Relaxed surfaces of Y4SeS2 (R-3m)

Miller indices refer to the conventional cell with roughly a = 3.9 Å, c = 38.2 Å. A slab's termination, or an adsorbate's site, needn't be the most stable one. Unless it was free, the lattice is the bulk crystal's, which may come from another functional.

A (10-17) slab with S8Y16 beyond the crystal's formula (10 S, 1 Se and 20 Y atoms, net moment 0.5 μB), relaxed in r2SCAN:
31
Lattice="3.909 0 0 -1.9545 15.0495 0 0 0 27.4049" pbc="T T F"
S 1.954 0.48 7.716
Y 1.954 13.567 7.977
Y 0 2.393 8.135
S 1.954 8.292 8.097
Y 0 10.283 8.459
Y 0 6.357 8.626
Y 1.954 0.194 10.57
Y 1.954 4.088 10.698
S 0 2.134 10.751
Y 1.954 8.206 10.898
S 0 10.141 11.179
Y 1.954 12.111 11.151
Y 0 1.982 13.431
S 1.954 3.948 13.468
Y 0 5.858 13.498
Se 1.954 7.942 13.702
Y 0 10.027 13.906
S 1.954 11.936 13.937
Y 0 13.903 13.974
S 0 5.744 16.225
Y 1.954 3.773 16.254
Y 1.954 7.679 16.507
Y 1.954 11.796 16.707
S 0 13.75 16.653
Y 0 0.641 16.835
Y 0 9.528 18.779
Y 0 5.601 18.946
S 1.954 7.592 19.308
Y 0 13.491 19.27
Y 1.954 2.318 19.428
S 0 0.355 19.689

A (10-17) slab with S8Y16 beyond the crystal's formula (16 S, 4 Se and 32 Y atoms, net moment 0.7 μB), relaxed in r2SCAN:
52
Lattice="3.909 0 0 0 30.0991 0 0 0 24.5234" pbc="T T F"
S 0 15.41 7.64
Se 0 19.413 7.608
S 1.954 0.574 7.701
Y 0 28.705 7.915
Y 1.954 13.468 7.964
Y 1.954 17.281 8.01
S 0 23.441 8.045
S 1.954 8.266 8.11
Y 1.954 21.503 8.112
Y 0 2.465 8.159
Y 0 10.244 8.447
Y 1.954 25.456 8.356
Y 0 6.338 8.623
Y 1.954 0.222 10.537
Y 0 15.196 10.509
S 1.954 17.202 10.642
Y 0 19.13 10.637
S 0 2.156 10.781
Y 1.954 4.119 10.75
Se 1.954 21.226 10.816
Y 1.954 8.152 10.916
Y 0 23.322 10.888
S 1.954 25.21 11.039
Y 0 27.161 11.023
S 0 10.102 11.145
Y 1.954 12.076 11.119
Y 1.954 17.081 13.404
S 0 19.055 13.378
Y 0 1.996 13.501
S 1.954 3.947 13.485
Y 0 5.835 13.636
Y 1.954 21.006 13.607
Se 1.954 7.931 13.707
S 0 27.001 13.742
Y 1.954 25.038 13.773
Y 0 10.028 13.887
S 1.954 11.955 13.882
Y 0 13.961 14.015
Y 1.954 28.935 13.986
Y 0 22.819 15.9
Y 0 18.913 16.076
Y 1.954 3.701 16.167
Y 1.954 7.655 16.412
S 1.954 20.891 16.414
Y 0 26.692 16.365
S 0 5.716 16.478
Y 1.954 11.876 16.514
Y 0 0.453 16.608
Y 1.954 15.689 16.559
S 1.954 28.584 16.822
Se 0 9.744 16.916
S 0 13.747 16.883

A (10-17) slab with S8Y16 beyond the crystal's formula (16 S, 4 Se and 32 Y atoms, net moment 1.2 μB), relaxed in r2SCAN:
52
Lattice="7.818 0 0 -1.9545 15.0495 0 0 0 24.5234" pbc="T T F"
Se 5.854 4.362 7.636
S 1.947 0.425 7.656
S 5.864 0.428 7.716
S 5.821 8.305 8.037
Y 1.948 13.527 7.973
Y 5.861 13.534 7.972
Y 0.01 2.322 8.084
Y 3.899 2.286 8.055
S 1.939 8.302 8.064
Y 3.889 6.369 8.178
Y -0.02 6.374 8.421
Y -0.024 10.265 8.418
Y 3.892 10.308 8.399
Y 1.96 0.188 10.524
Y 5.853 0.179 10.534
S -0.014 2.127 10.725
S 3.936 2.196 10.704
Y 1.924 4.092 10.67
Y 5.904 4.126 10.672
Y 5.89 8.178 10.846
Se 3.887 6.147 10.89
Y 1.876 8.149 10.897
S 3.886 10.042 11.09
S -0.009 10.128 11.118
Y 1.952 12.049 11.073
Y 5.844 12.051 11.078
Y 3.929 2.057 13.445
S 1.964 3.979 13.405
S 5.886 4.066 13.434
Y 0.002 2.059 13.451
Y 0.079 5.959 13.626
Se 5.885 7.96 13.633
Y 3.882 5.93 13.678
S 5.837 11.912 13.819
S 1.969 11.981 13.798
Y 0.031 10.016 13.854
Y 3.868 9.981 13.852
Y -0.006 13.919 14
Y 3.919 13.929 13.989
Y 1.979 3.842 16.105
Y 5.881 3.8 16.125
Y 1.975 7.734 16.103
Y 5.884 7.738 16.345
Y 1.944 11.786 16.44
S 0.016 5.806 16.459
S 3.951 5.802 16.487
Y 5.874 11.822 16.469
Y 0.006 0.581 16.551
Y 3.912 0.573 16.552
S 3.908 13.68 16.808
Se 3.919 9.746 16.887
S 0.007 13.683 16.868

A (10-17) slab (8 S, 4 Se and 16 Y atoms, net moment 1.5 μB), relaxed in r2SCAN:
28
Lattice="3.909 0 0 -1.9545 15.0495 0 0 0 24.5234" pbc="T T F"
S 1.954 0.378 7.615
Se 1.954 4.37 7.659
Y 1.954 13.502 7.919
Y 0 2.239 8.031
S 1.954 8.366 7.951
Y 0 6.461 8.13
Y 0 10.337 8.393
Y 1.954 0.168 10.482
S 0 2.129 10.671
Y 1.954 4.02 10.67
Y 1.954 8.297 10.773
Se 0 6.145 10.872
S 0 10.17 11.11
Y 1.954 12.112 11.102
Y 0 1.996 13.421
S 1.954 3.938 13.414
Se 1.954 7.963 13.651
Y 0 5.811 13.751
Y 0 10.088 13.854
S 1.954 11.979 13.853
Y 0 13.94 14.042
Y 1.954 3.771 16.131
Y 1.954 7.646 16.393
Y 1.954 11.868 16.492
Y 0 0.605 16.604
S 0 5.742 16.572
Se 0 9.738 16.865
S 0 13.73 16.908

A (10-17) slab with S4Y8 beyond the crystal's formula (16 S, 6 Se and 32 Y atoms, net moment 3.4 μB), relaxed in r2SCAN:
54
Lattice="7.818 0 0 -1.9545 15.0495 0 0 0 24.5234" pbc="T T F"
S 5.86 0.408 7.614
Se 1.955 4.358 7.64
S 1.953 0.407 7.666
Y 1.955 13.526 7.923
Y 5.859 13.524 7.937
Y -0.007 2.275 8.03
Y 3.909 2.273 8.031
S 1.957 8.314 7.999
S 5.861 8.319 7.966
Y 0 6.406 8.13
Y 3.906 6.406 8.12
Y 0.014 10.304 8.386
Y 3.894 10.316 8.387
Y 1.956 0.169 10.505
Y 5.861 0.18 10.485
S 0.008 2.124 10.68
S 3.898 2.127 10.681
Y 1.948 4.026 10.656
Y 5.866 4.02 10.68
Y 1.946 8.267 10.805
Y 5.871 8.284 10.789
Se 0 6.145 10.879
Se 3.907 6.148 10.862
S 0.002 10.162 11.105
S 3.907 10.153 11.103
Y 1.958 12.112 11.089
Y 5.86 12.108 11.099
Y 0.003 1.999 13.424
Y 3.906 1.996 13.434
S 5.861 3.945 13.419
S 1.956 3.955 13.42
Se 5.864 7.963 13.644
Y -0.008 5.823 13.734
Y 3.917 5.84 13.719
Se 1.956 7.96 13.662
Y -0.002 10.088 13.843
S 1.966 11.981 13.842
S 5.856 11.984 13.843
Y 3.915 10.082 13.867
Y 0.003 13.928 14.038
Y 3.908 13.938 14.018
Y 1.97 3.791 16.137
Y 5.849 3.804 16.137
Y 1.957 7.702 16.404
Y 5.864 7.701 16.393
S 3.907 5.793 16.524
Y 1.954 11.835 16.493
Y 5.87 11.833 16.493
Y 0.005 0.584 16.587
Y 3.908 0.582 16.6
S 0.003 5.789 16.558
Se 3.908 9.75 16.883
S 0.004 13.699 16.91
S 3.91 13.701 16.857

A (10-17) slab with S4Y8 beyond the crystal's formula (16 S, 6 Se and 32 Y atoms, net moment 2.6 μB), relaxed in r2SCAN:
54
Lattice="3.909 0 0 0 30.0991 0 0 0 24.5234" pbc="T T F"
S 0 15.368 7.616
Se 0 19.39 7.596
S 1.954 0.567 7.674
Y 1.954 13.432 7.943
S 0 23.442 7.866
Y 0 28.707 7.886
Y 1.954 17.245 8.002
Y 1.954 21.503 8.023
Y 0 2.449 8.116
S 1.954 8.193 8.099
Y 0 6.238 8.239
Y 1.954 25.454 8.272
Y 0 10.235 8.437
Y 1.954 0.211 10.513
Y 0 15.199 10.483
S 1.954 17.161 10.643
Y 0 19.054 10.621
Se 1.954 21.19 10.741
Y 0 23.346 10.696
S 0 2.139 10.775
Y 1.954 4.04 10.815
Y 1.954 8.241 10.916
Se 0 6.146 11.007
S 1.954 25.23 10.973
Y 0 27.179 10.997
Y 1.954 12.08 11.129
S 0 10.133 11.152
Y 1.954 17.077 13.394
S 0 19.024 13.372
Y 0 1.978 13.527
Se 0 23.011 13.517
S 1.954 3.928 13.551
Y 1.954 20.917 13.608
Y 1.954 25.117 13.709
S 0 27.018 13.749
Y 0 5.811 13.827
Se 1.954 7.967 13.782
Y 0 10.103 13.903
S 1.954 11.996 13.881
Y 0 13.958 14.041
Y 1.954 28.946 14.01
Y 0 18.922 16.086
Y 1.954 3.703 16.251
Y 0 22.919 16.284
S 1.954 20.964 16.425
Y 0 26.708 16.408
Y 1.954 7.654 16.501
Y 1.954 11.912 16.521
Y 0 0.45 16.638
Y 1.954 15.725 16.581
S 0 5.716 16.657
S 1.954 28.59 16.849
Se 0 9.767 16.928
S 0 13.789 16.907

A (10-17) slab with SeY4 beyond the crystal's formula (14 S, 8 Se and 32 Y atoms, net moment 2.4 μB), relaxed in r2SCAN:
54
Lattice="3.909 0 0 0 30.0991 0 0 0 24.5234" pbc="T T F"
S 1.954 0.383 7.608
S 0 15.41 7.609
Se 1.954 4.369 7.67
Se 0 19.403 7.676
S 1.954 8.344 7.947
Y 1.954 13.483 7.918
Y 0 28.544 7.912
Y 0 2.241 8.038
Y 1.954 17.28 8.026
Y 1.954 21.479 8.145
Y 0 6.449 8.182
Y 0 10.314 8.392
Y 1.954 25.458 8.383
Y 1.954 0.158 10.471
Y 0 15.206 10.473
Y 0 23.353 10.607
S 0 2.121 10.675
Y 1.954 4.024 10.671
S 1.954 17.174 10.674
Y 0 19.071 10.676
Y 1.954 8.279 10.767
Se 1.954 21.178 10.888
Se 0 6.134 10.957
S 0 10.163 11.108
Y 1.954 12.104 11.098
S 1.954 25.225 11.111
Y 0 27.162 11.107
Y 0 1.995 13.416
S 1.954 3.933 13.413
Y 1.954 17.053 13.426
S 0 18.994 13.416
Se 1.954 7.98 13.635
Se 0 23.024 13.567
Y 0 10.087 13.847
S 1.954 11.983 13.85
Y 1.954 20.878 13.756
S 0 27.036 13.848
Y 0 5.804 13.917
Y 1.954 25.133 13.852
Y 0 13.951 14.051
Y 1.954 28.999 14.052
Y 1.954 3.699 16.14
Y 0 18.844 16.132
Y 0 22.709 16.341
Y 1.954 7.678 16.378
Y 1.954 11.877 16.498
Y 0 26.916 16.485
Y 0 0.613 16.612
Y 1.954 15.674 16.605
S 1.954 20.813 16.576
Se 0 9.755 16.848
S 0 13.748 16.915
Se 1.954 24.789 16.854
S 1.954 28.774 16.915

A (10-17) slab with SeY4 beyond the crystal's formula (14 S, 8 Se and 32 Y atoms, net moment 2.5 μB), relaxed in r2SCAN:
54
Lattice="7.818 0 0 -1.9545 15.0495 0 0 0 24.5234" pbc="T T F"
S 1.954 0.344 7.611
Se 1.956 4.301 7.722
Se 5.862 4.327 7.655
S 1.949 8.328 7.937
S 5.87 8.332 7.931
Y 1.972 13.477 7.905
Y 5.847 13.476 7.903
Y -0.017 2.194 8.068
Y 3.927 2.193 8.068
Y -0.002 6.41 8.13
Y 3.912 6.417 8.131
Y -0.003 10.337 8.375
Y 3.913 10.314 8.363
Y 1.955 0.162 10.489
Y 5.864 0.186 10.458
S 0.023 2.128 10.715
S 3.886 2.129 10.715
Y 1.954 4.015 10.703
Y 5.864 3.981 10.657
Y 1.958 8.273 10.752
Y 5.861 8.281 10.752
Se -0.009 6.131 10.88
Se 3.919 6.129 10.882
S 0.004 10.145 11.101
S 3.906 10.147 11.076
Y 1.961 12.084 11.069
Y 5.858 12.08 11.067
S 1.958 3.961 13.448
S 5.859 3.963 13.423
Y 0.006 2.028 13.456
Y 3.902 2.024 13.455
Se 1.945 7.979 13.642
Se 5.873 7.977 13.643
Y 0.002 5.827 13.771
Y 3.906 5.835 13.771
Y 3.909 10.092 13.821
S 1.977 11.979 13.809
S 5.84 11.98 13.808
Y -0.001 10.127 13.866
Y 3.909 13.945 14.034
Y 0 13.921 14.066
Y 5.866 3.771 16.148
Y 1.95 3.794 16.161
Y 1.951 7.691 16.393
Y 5.866 7.698 16.394
Y 1.937 11.915 16.456
Y 5.88 11.914 16.455
Y 0.016 0.631 16.62
Y 3.892 0.63 16.618
S -0.007 5.775 16.593
S 3.914 5.78 16.586
Se 3.907 9.806 16.801
Se 0.001 9.78 16.869
S 3.909 13.764 16.913
